Relaxed structures from a DFT study of gaseous Zr(vinyl)4; name: tetravinylzirconium

They can include metastable forms and fragments. An ion may have rearranged or come apart. Learned potentials proposed many of the starting structures.

The neutral form of Zr(vinyl)4 (8 C, 12 H and 1 Zr atoms, singlet), relaxed in ωB97X-D3(BJ):
21
pbc="F F F"
Zr -0.002 0.002 0.001
C -0.239 2.494 1.1
C 0.508 1.471 1.547
H -0.925 2.376 0.235
H -0.259 3.509 1.524
H 1.164 1.636 2.41
C -0.15 -0.178 -2.724
C 0.378 0.822 -1.997
H -0.528 -1.105 -2.245
H -0.257 -0.189 -3.818
H 0.74 1.716 -2.518
C 2.443 -1.213 0.187
C 1.234 -1.798 0.211
H 2.556 -0.125 0.002
H 3.407 -1.723 0.333
H 1.175 -2.878 0.393
C -2.049 -1.107 1.434
C -2.126 -0.488 0.244
H -1.098 -1.15 2.004
H -2.88 -1.606 1.954
H -3.091 -0.466 -0.277

The cation of Zr(vinyl)4 (8 C, 12 H and 1 Zr atoms, charge +1, doublet), relaxed in ωB97X-D3(BJ):
21
pbc="F F F"
Zr -0.042 -0.306 0.238
C -0.438 1.968 0.812
C 0.722 2.037 0.035
H -1.427 1.856 0.336
H -0.452 2.4 1.816
H 1.638 2.401 0.514
C -0.125 0.802 -1.979
C 0.879 1.452 -1.263
H -1.188 0.978 -1.774
H 0.099 0.329 -2.938
H 1.901 1.419 -1.656
C 1.977 -1.713 0.024
C 1.369 -1.593 1.207
H 1.593 -1.186 -0.9
H 2.865 -2.298 -0.242
H 1.721 -2.112 2.101
C -2.143 -1.188 1.14
C -1.895 -1.284 -0.172
H -1.396 -0.752 1.869
H -3.036 -1.495 1.697
H -2.623 -1.716 -0.864

The anion of Zr(vinyl)4 (8 C, 12 H and 1 Zr atoms, charge -1, doublet), relaxed in ωB97X-D3(BJ):
21
pbc="F F F"
Zr 0.006 -0.02 0.015
C -0.558 2.54 1.975
C 0.345 1.831 1.257
H -1.608 2.223 2.06
H -0.314 3.47 2.517
H 1.361 2.274 1.258
C 0.618 -0.046 -3.218
C 0.011 0.55 -2.164
H 1.272 -0.921 -3.091
H 0.503 0.293 -4.262
H -0.622 1.416 -2.448
C 2.697 -1.791 -0.398
C 1.652 -1.509 0.416
H 2.8 -1.324 -1.389
H 3.507 -2.493 -0.135
H 1.68 -2.048 1.384
C -2.768 -0.672 1.615
C -1.99 -0.93 0.538
H -2.496 0.096 2.354
H -3.711 -1.203 1.831
H -2.384 -1.735 -0.116

The neutral form of Zr(vinyl)3 (6 C, 9 H and 1 Zr atoms, doublet), relaxed in ωB97X-D3(BJ):
16
pbc="F F F"
Zr 0.085 0.041 0.01
C 2.126 -0.752 1.199
C 0.971 -1.417 1.375
H 2.238 0.048 0.416
H 3.075 -0.884 1.733
H 0.909 -2.191 2.147
C -2.187 0.105 1.172
C -1.599 1.23 0.724
H -1.637 -0.869 1.207
H -3.212 -0.006 1.551
H -2.168 2.167 0.719
C -0.141 0.437 -2.466
C 1.052 0.605 -1.868
H -0.364 0.441 -3.541
H -1.086 0.292 -1.881
H 1.937 0.752 -2.497

The cation of Zr(vinyl)3 (6 C, 9 H and 1 Zr atoms, charge +1, triplet), relaxed in ωB97X-D3(BJ):
16
pbc="F F F"
Zr -0.207 -0.712 0.624
C -0.308 1.755 0.456
C -0.184 1.182 -0.813
H 0.465 2.434 0.825
H -1.276 1.818 0.97
H 0.725 1.379 -1.392
C -2.217 -0.268 -0.659
C -1.114 0.225 -1.367
H -2.684 0.321 0.146
H -2.852 -1.035 -1.11
H -0.864 -0.216 -2.337
C 2.179 -0.973 1.053
C 1.457 -2.03 0.646
H 3.263 -0.898 1.2
H 1.697 0.012 1.331
H 1.921 -2.995 0.425

The anion of Zr(vinyl)3 (6 C, 9 H and 1 Zr atoms, charge -1, singlet), relaxed in ωB97X-D3(BJ):
16
pbc="F F F"
Zr 0.158 -0.171 0.285
C 1.384 -1.896 0.759
C 1.419 -0.666 1.696
H 2.311 -2.137 0.194
H 0.972 -2.833 1.196
H 2.054 -0.633 2.592
C -2.558 1.207 0.575
C -2.017 0.066 1.052
H -3.57 1.578 0.822
H -1.997 1.871 -0.108
H -2.675 -0.509 1.727
C 0.801 0.452 -2.342
C 0.889 1.315 -1.311
H 0.423 -0.587 -2.198
H 1.112 0.633 -3.385
H 1.296 2.309 -1.553
